Relaxed structures from a DFT study of Mg on Si's site at the 30° Shockley partial in Si (Fd-3m)

They can include metastable forms and reference structures, such as a clean host or a free molecule. Learned potentials proposed many of the starting structures, and made any amorphous part.

The defect in the dipole's cell (MgSi575, net moment 2 μB), relaxed in r2SCAN:
576
Lattice="20.5541 -18.8822 0.9265 19.5229 18.8822 -0.7957 0 0 15.3992" pbc="T T T"
Si 12.011 9.029 -0.311
Si 27.554 9.824 -0.269
Si 16.5 5.892 -0.151
Si 25.38 6.669 -0.178
Si 25.354 9.018 -0.187
Si 14.246 9.811 -0.197
Si 14.263 12.178 -0.178
Si 16.548 3.538 -0.086
Si 23.225 3.529 -0.073
Si 23.171 5.881 -0.126
Si 18.726 6.667 -0.123
Si 18.708 9.024 -0.138
Si 20.931 9.806 -0.134
Si 20.939 12.162 -0.105
Si 23.158 12.947 -0.131
Si 16.504 12.953 -0.114
Si 23.193 15.303 -0.064
Si 21.018 2.74 -0.048
Si 16.56 15.312 -0.041
Si 18.802 16.106 -0.016
Si 12.377 -0.41 0.138
Si 18.912 -0.396 0.079
Si 14.548 0.39 0.065
Si 21.117 0.386 0.059
Si 12.417 -2.777 0.262
Si 25.759 -2.747 0.253
Si 28.093 -6.66 0.407
Si 10.283 -6.035 0.431
Si 10.28 -3.727 0.434
Si 30.331 -3.443 0.445
Si 30.328 -5.835 0.507
Si 8.044 -6.727 0.553
Si 5.877 -2.777 0.671
Si 32.601 -2.716 0.83
Si 5.953 -0.397 0.851
Si 3.788 0.4 0.941
Si 39.551 -0.409 1.068
Si 37.361 0.398 1.12
Si 4.069 2.751 1.161
Si 6.334 3.527 1.248
Si 32.821 -0.375 1.282
Si 6.38 5.893 1.326
Si 33.114 3.608 1.431
Si 33.131 5.947 1.476
Si 8.631 6.647 1.524
Si 30.905 2.874 1.65
Si 28.697 6.716 1.605
Si 28.674 9.054 1.623
Si 10.889 9.842 1.581
Si 9.185 -0.625 1.717
Si 10.952 2.693 1.684
Si 13.14 5.879 1.684
Si 26.502 5.895 1.735
Si 15.364 9.031 1.741
Si 24.251 9.798 1.75
Si 13.175 3.516 1.764
Si 26.547 3.542 1.786
Si 19.843 5.881 1.81
Si 15.37 6.669 1.761
Si 22.059 6.663 1.8
Si 22.036 9.016 1.788
Si 17.594 9.81 1.786
Si 24.252 12.147 1.775
Si 17.608 12.169 1.814
Si 19.837 12.953 1.83
Si 28.83 -0.378 1.942
Si 24.478 0.39 1.938
Si 24.349 2.744 1.851
Si 17.677 2.751 1.859
Si 19.896 3.526 1.866
Si 19.887 15.31 1.902
Si 22.112 16.106 1.885
Si 15.594 -0.398 2.038
Si 22.273 -0.4 1.975
Si 11.245 0.367 2.037
Si 17.796 0.401 1.995
Si 17.963 -16.115 2.095
Si 20.19 -15.321 2.078
Si 20.237 -12.963 2.149
Si 20.175 -3.531 2.108
Si 15.719 -2.752 2.121
Si 22.394 -2.753 2.116
Si 15.819 -12.157 2.2
Si 22.467 -12.18 2.175
Si 15.813 -9.808 2.221
Si 22.485 -9.818 2.183
Si 18.032 -9.027 2.182
Si 18.012 -6.673 2.175
Si 24.712 -6.676 2.223
Si 13.564 -5.903 2.235
Si 20.229 -5.887 2.164
Si 13.521 -3.551 2.186
Si 26.904 -3.526 2.22
Si 11.369 -9.065 2.334
Si 24.72 -9.038 2.256
Si 26.944 -5.89 2.304
Si 9.167 -2.885 2.326
Si 29.128 -2.704 2.301
Si 30.891 0.615 2.261
Si 29.216 -9.853 2.402
Si 11.369 -6.727 2.366
Si 31.455 -6.658 2.465
Si 6.94 -5.957 2.499
Si 6.959 -3.619 2.546
Si 33.704 -5.904 2.663
Si 33.747 -3.54 2.737
Si 7.256 0.363 2.7
Si 36.014 -2.773 2.818
Si 2.716 -0.408 2.862
Si 0.524 0.397 2.913
Si 36.29 -0.419 3.038
Si 34.125 0.382 3.13
Si 7.479 2.704 3.156
Si 34.197 2.763 3.307
Si 32.022 6.715 3.419
Si 9.749 3.433 3.539
Si 29.789 3.716 3.541
Si 9.757 5.824 3.482
Si 29.783 6.023 3.541
Si 11.999 9.03 3.536
Si 11.992 6.649 3.581
Si 27.578 9.809 3.582
Si 14.318 2.736 3.729
Si 27.652 2.768 3.712
Si 16.496 5.884 3.701
Si 23.182 5.882 3.722
Si 18.722 6.665 3.728
Si 25.392 6.673 3.669
Si 18.709 9.022 3.713
Si 25.365 9.023 3.663
Si 14.236 9.815 3.653
Si 20.931 9.807 3.716
Si 14.255 12.184 3.677
Si 20.945 12.164 3.743
Si 16.497 12.955 3.742
Si 23.167 12.95 3.716
Si 27.696 0.401 3.839
Si 21.027 2.743 3.8
Si 16.543 3.527 3.767
Si 23.235 3.528 3.774
Si 16.548 15.315 3.819
Si 23.214 15.308 3.781
Si 18.788 16.107 3.841
Si 18.949 -0.377 3.908
Si 25.525 -0.399 3.912
Si 14.437 0.386 3.947
Si 21.16 0.39 3.896
Si 21.274 -16.118 3.997
Si 16.881 -15.315 4.044
Si 23.523 -15.343 4.018
Si 16.841 -3.535 4.044
Si 19.042 -2.724 4.007
Si 12.225 -0.429 4.046
Si 16.912 -12.958 4.108
Si 23.585 -12.989 4.088
Si 19.133 -12.174 4.081
Si 19.126 -9.818 4.11
Si 14.672 -9.027 4.136
Si 21.35 -9.025 4.091
Si 14.683 -6.678 4.147
Si 21.35 -6.667 4.099
Si 16.894 -5.888 4.097
Si 23.577 -5.895 4.131
Si 23.526 -3.539 4.064
Si 12.413 -2.775 4.12
Si 25.746 -2.746 4.107
Si 25.821 -12.189 4.171
Si 12.479 -9.836 4.228
Si 25.874 -9.82 4.18
Si 28.11 -9.038 4.301
Si 28.098 -6.659 4.254
Si 10.241 -5.915 4.289
Si 10.222 -3.554 4.298
Si 30.347 -3.452 4.288
Si 8.043 -6.727 4.405
Si 30.336 -5.839 4.352
Si 5.917 -2.793 4.513
Si 6.131 -0.431 4.638
Si 32.63 -2.736 4.659
Si 3.924 0.39 4.748
Si 30.935 0.611 4.716
Si 32.985 -0.407 5.027
Si 39.492 -0.407 4.959
Si 37.298 0.395 5.022
Si 4.085 2.753 5.009
Si 6.348 3.517 5.081
Si 6.392 5.885 5.168
Si 33.13 3.61 5.252
Si 33.135 5.948 5.32
Si 30.93 2.863 5.371
Si 8.637 6.646 5.369
Si 10.884 9.843 5.434
Si 10.923 2.68 5.548
Si 13.129 5.869 5.536
Si 28.695 6.721 5.505
Si 28.682 9.057 5.503
Si 13.159 3.501 5.617
Si 26.541 3.546 5.637
Si 26.498 5.898 5.593
Si 15.362 6.661 5.61
Si 22.062 6.662 5.646
Si 15.359 9.025 5.587
Si 22.037 9.015 5.636
Si 17.592 9.805 5.633
Si 24.251 9.796 5.599
Si 24.248 12.145 5.629
Si 28.988 -0.358 5.691
Si 17.683 2.747 5.709
Si 24.344 2.745 5.709
Si 19.9 3.526 5.714
Si 19.845 5.881 5.658
Si 17.612 12.164 5.66
Si 19.841 12.951 5.676
Si 19.894 15.309 5.745
Si 22.122 16.107 5.725
Si 22.603 -9.892 5.85
Si 15.629 -0.4 5.844
Si 17.825 0.395 5.822
Si 24.444 0.391 5.832
Si 20.181 -15.318 5.936
Si 20.157 -3.499 5.939
Si 22.247 -0.402 5.854
Si 17.951 -16.118 5.955
Si 20.225 -12.959 6.005
Si 15.82 -12.154 6.046
Si 22.473 -12.212 6.018
Si 15.768 -9.804 6.044
Si 17.968 -9.03 6.013
Si 17.997 -6.674 6.025
Si 20.204 -5.85 5.99
Si 13.53 -3.556 6.037
Si 15.727 -2.753 5.965
Si 22.39 -2.757 5.97
Si 11.088 0.348 5.987
Si 24.761 -9.03 6.101
Si 24.719 -6.666 6.069
Si 13.571 -5.908 6.08
Si 26.922 -3.509 6.065
Si 29.158 -2.69 6.135
Si 11.38 -9.068 6.169
Si 11.374 -6.731 6.168
Si 26.955 -5.879 6.151
Si 29.213 -9.853 6.258
Si 31.449 -6.656 6.32
Si 9.142 -2.874 6.304
Si 6.934 -5.96 6.353
Si 6.942 -3.623 6.425
Si 33.694 -5.897 6.522
Si 33.732 -3.529 6.604
Si 35.994 -2.764 6.678
Si 2.777 -0.406 6.659
Si 0.585 0.402 6.723
Si 7.09 0.393 6.653
Si 36.152 -0.4 6.935
Si 9.141 -0.622 6.961
Si 33.94 0.413 7.043
Si 7.45 2.723 7.027
Si 34.148 2.772 7.165
Si 9.75 5.83 7.337
Si 32.029 6.717 7.269
Si 9.734 3.441 7.396
Si 29.852 3.546 7.378
Si 29.83 5.906 7.385
Si 11.988 6.65 7.432
Si 12 9.03 7.385
Si 27.563 9.823 7.433
Si 16.5 5.889 7.55
Si 25.381 6.668 7.523
Si 25.359 9.018 7.514
Si 14.238 9.811 7.499
Si 14.261 12.178 7.521
Si 27.856 0.424 7.632
Si 14.331 2.737 7.575
Si 27.661 2.768 7.555
Si 16.55 3.533 7.615
Si 23.226 3.528 7.627
Si 23.172 5.881 7.574
Si 18.726 6.666 7.577
Si 18.708 9.023 7.562
Si 20.931 9.805 7.565
Si 20.939 12.162 7.595
Si 23.158 12.948 7.568
Si 16.503 12.954 7.585
Si 23.192 15.305 7.635
Si 25.642 -0.385 7.731
Si 21.018 2.738 7.652
Si 16.56 15.313 7.659
Si 18.801 16.107 7.683
Si 21.289 -16.111 7.842
Si 12.378 -0.411 7.839
Si 18.911 -0.396 7.78
Si 14.55 0.389 7.766
Si 21.118 0.382 7.76
Si 16.847 -15.333 7.898
Si 23.532 -15.323 7.868
Si 19.105 -12.182 7.934
Si 18.983 -9.849 7.922
Si 21.344 -6.431 7.932
Si 16.835 -3.536 7.901
Si 23.548 -3.516 7.915
Si 19.044 -2.751 7.877
Si 16.893 -12.981 7.958
Si 23.588 -12.962 7.957
Si 25.832 -12.197 8.014
Si 14.699 -9.033 8.008
Mg 21.382 -9.026 7.983
Si 14.676 -6.683 8.004
Si 16.887 -5.89 7.952
Si 23.61 -5.879 7.989
Si 12.42 -2.779 7.963
Si 25.774 -2.733 7.955
Si 12.486 -9.818 8.091
Si 25.859 -9.829 8.053
Si 28.092 -6.661 8.108
Si 10.286 -6.036 8.132
Si 10.282 -3.728 8.134
Si 30.331 -3.444 8.145
Si 28.094 -9.043 8.155
Si 30.326 -5.836 8.206
Si 8.046 -6.727 8.253
Si 5.876 -2.775 8.371
Si 32.6 -2.718 8.531
Si 5.952 -0.394 8.551
Si 3.788 0.407 8.643
Si 39.551 -0.407 8.767
Si 37.361 0.401 8.82
Si 4.066 2.76 8.869
Si 6.335 3.528 8.949
Si 32.819 -0.378 8.984
Si 6.383 5.892 9.029
Si 33.113 3.608 9.132
Si 33.132 5.947 9.177
Si 8.632 6.648 9.224
Si 28.699 6.717 9.306
Si 28.683 9.054 9.328
Si 10.884 9.841 9.282
Si 9.185 -0.625 9.416
Si 10.95 2.693 9.382
Si 30.905 2.874 9.351
Si 13.138 5.88 9.383
Si 26.504 5.895 9.436
Si 15.36 9.031 9.438
Si 24.252 9.798 9.448
Si 13.174 3.517 9.463
Si 26.548 3.542 9.487
Si 19.843 5.879 9.51
Si 15.368 6.669 9.459
Si 22.059 6.662 9.5
Si 22.037 9.015 9.486
Si 17.591 9.809 9.484
Si 24.253 12.147 9.474
Si 17.608 12.169 9.513
Si 19.837 12.953 9.529
Si 28.831 -0.377 9.643
Si 24.479 0.389 9.639
Si 17.678 2.745 9.561
Si 24.349 2.744 9.551
Si 19.897 3.524 9.567
Si 19.886 15.311 9.601
Si 22.111 16.107 9.584
Si 15.594 -0.4 9.74
Si 22.273 -0.403 9.676
Si 11.245 0.367 9.736
Si 17.799 0.393 9.702
Si 17.966 -16.111 9.794
Si 20.192 -15.306 9.778
Si 20.248 -12.944 9.845
Si 20.168 -3.515 9.824
Si 15.722 -2.753 9.825
Si 22.397 -2.759 9.82
Si 15.82 -12.156 9.899
Si 22.494 -12.186 9.901
Si 15.795 -9.805 9.937
Si 18.009 -9.035 9.883
Si 18.007 -6.679 9.871
Si 24.72 -6.691 9.936
Si 13.567 -5.906 9.939
Si 20.219 -5.872 9.891
Si 13.524 -3.553 9.889
Si 26.909 -3.526 9.923
Si 22.615 -9.854 10.014
Si 11.381 -9.065 10.045
Si 24.788 -9.056 10.006
Si 26.946 -5.89 10.007
Si 9.168 -2.885 10.026
Si 29.131 -2.702 10.002
Si 30.891 0.615 9.963
Si 29.212 -9.851 10.112
Si 11.372 -6.727 10.068
Si 31.454 -6.658 10.166
Si 6.941 -5.958 10.198
Si 6.96 -3.62 10.245
Si 33.703 -5.904 10.363
Si 33.747 -3.54 10.438
Si 7.257 0.363 10.4
Si 36.014 -2.772 10.517
Si 2.716 -0.407 10.562
Si 0.525 0.4 10.612
Si 36.291 -0.417 10.738
Si 34.126 0.384 10.83
Si 7.48 2.703 10.857
Si 34.2 2.765 11.006
Si 32.024 6.715 11.121
Si 9.749 3.433 11.239
Si 29.79 3.716 11.242
Si 9.757 5.824 11.183
Si 29.785 6.024 11.242
Si 11.999 9.031 11.237
Si 11.991 6.65 11.281
Si 27.578 9.809 11.282
Si 14.317 2.736 11.428
Si 27.652 2.768 11.413
Si 16.495 5.884 11.4
Si 23.182 5.881 11.421
Si 18.721 6.664 11.427
Si 25.392 6.673 11.369
Si 18.707 9.022 11.41
Si 25.365 9.023 11.362
Si 14.236 9.815 11.352
Si 20.929 9.806 11.414
Si 14.255 12.184 11.376
Si 20.944 12.164 11.442
Si 23.166 12.949 11.415
Si 16.497 12.955 11.441
Si 27.697 0.401 11.539
Si 21.027 2.741 11.5
Si 16.542 3.527 11.466
Si 23.234 3.527 11.475
Si 16.548 15.315 11.518
Si 23.214 15.307 11.479
Si 18.788 16.107 11.54
Si 18.952 -0.384 11.621
Si 25.525 -0.4 11.613
Si 14.437 0.386 11.648
Si 21.16 0.387 11.598
Si 21.277 -16.114 11.696
Si 16.883 -15.312 11.742
Si 23.527 -15.342 11.738
Si 16.844 -3.539 11.75
Si 19.047 -2.735 11.736
Si 12.224 -0.429 11.746
Si 16.919 -12.956 11.806
Si 23.59 -12.991 11.813
Si 19.139 -12.17 11.78
Si 19.157 -9.814 11.792
Si 21.392 -9.047 11.831
Si 21.359 -6.688 11.803
Si 16.9 -5.893 11.799
Si 23.581 -5.901 11.835
Si 23.528 -3.545 11.768
Si 12.413 -2.775 11.82
Si 25.747 -2.747 11.807
Si 25.827 -12.19 11.874
Si 12.492 -9.836 11.946
Si 25.909 -9.821 11.923
Si 14.691 -9.029 11.867
Si 14.688 -6.68 11.853
Si 28.13 -9.041 12.03
Si 28.103 -6.661 11.959
Si 10.242 -5.915 11.99
Si 10.223 -3.555 11.998
Si 30.349 -3.45 11.99
Si 8.043 -6.727 12.105
Si 30.338 -5.838 12.053
Si 5.917 -2.796 12.212
Si 6.134 -0.435 12.338
Si 32.632 -2.732 12.36
Si 30.936 0.612 12.418
Si 3.927 0.381 12.451
Si 32.987 -0.402 12.728
Si 39.492 -0.407 12.657
Si 37.299 0.398 12.722
Si 4.091 2.74 12.717
Si 6.351 3.515 12.785
Si 6.393 5.883 12.871
Si 33.133 3.613 12.952
Si 33.139 5.951 13.021
Si 30.933 2.865 13.072
Si 8.639 6.644 13.073
Si 10.897 9.843 13.143
Si 10.923 2.68 13.247
Si 13.129 5.869 13.236
Si 28.694 6.721 13.205
Si 28.678 9.057 13.204
Si 13.159 3.501 13.317
Si 26.54 3.545 13.338
Si 26.498 5.898 13.293
Si 15.362 6.662 13.309
Si 22.061 6.663 13.345
Si 15.36 9.025 13.285
Si 22.035 9.015 13.334
Si 17.592 9.804 13.332
Si 24.248 9.796 13.296
Si 24.247 12.144 13.328
Si 28.988 -0.358 13.392
Si 17.682 2.75 13.409
Si 24.344 2.744 13.409
Si 19.9 3.527 13.413
Si 19.845 5.881 13.357
Si 17.612 12.164 13.359
Si 19.841 12.95 13.375
Si 19.893 15.307 13.444
Si 22.121 16.101 13.424
Si 15.63 -0.4 13.544
Si 17.823 0.399 13.526
Si 24.443 0.39 13.533
Si 20.184 -15.317 13.635
Si 22.247 -0.403 13.555
Si 17.955 -16.115 13.653
Si 20.238 -12.959 13.7
Si 15.826 -12.154 13.744
Si 22.47 -12.175 13.723
Si 18.043 -9.028 13.725
Si 18.014 -6.675 13.725
Si 20.232 -5.893 13.715
Si 13.53 -3.556 13.738
Si 20.174 -3.537 13.662
Si 15.727 -2.754 13.667
Si 22.391 -2.756 13.67
Si 11.087 0.348 13.686
Si 15.822 -9.805 13.77
Si 22.49 -9.814 13.763
Si 24.729 -9.037 13.804
Si 24.72 -6.673 13.776
Si 13.572 -5.908 13.781
Si 26.921 -3.512 13.766
Si 29.157 -2.69 13.836
Si 11.376 -9.068 13.873
Si 11.375 -6.731 13.869
Si 26.954 -5.88 13.85
Si 29.233 -9.855 13.973
Si 31.452 -6.656 14.021
Si 9.141 -2.874 14.003
Si 6.933 -5.961 14.052
Si 6.941 -3.625 14.124
Si 33.696 -5.896 14.222
Si 33.734 -3.528 14.304
Si 35.996 -2.764 14.378
Si 2.776 -0.413 14.358
Si 0.586 0.397 14.422
Si 7.09 0.391 14.353
Si 36.154 -0.4 14.634
Si 9.141 -0.623 14.661
Si 33.946 0.421 14.743
Si 7.453 2.72 14.728
Si 34.158 2.783 14.864
Si 9.752 5.827 15.037
Si 32.028 6.716 14.968
Si 9.736 3.439 15.097
Si 29.85 3.544 15.077
Si 29.829 5.905 15.084
Si 11.99 6.649 15.133
Si 27.85 0.418 15.332
Si 14.331 2.737 15.274
Si 27.66 2.764 15.255
Si 25.637 -0.397 15.43
Si 21.29 -16.117 15.539
Si 16.862 -15.317 15.597
Si 23.531 -15.327 15.567
Si 23.582 -12.966 15.644
Si 19.131 -12.174 15.632
Si 21.354 -6.674 15.649
Si 16.892 -5.893 15.649
Si 16.838 -3.539 15.599
Si 23.532 -3.536 15.613
Si 19.046 -2.75 15.573
Si 16.908 -12.958 15.659
Si 25.825 -12.194 15.714
Si 19.143 -9.816 15.654
Si 25.85 -9.824 15.741
Si 14.704 -9.034 15.704
Si 21.368 -9.031 15.668
Si 14.68 -6.683 15.703
Si 23.582 -5.894 15.681
Si 12.489 -9.82 15.788
Si 28.092 -9.041 15.856
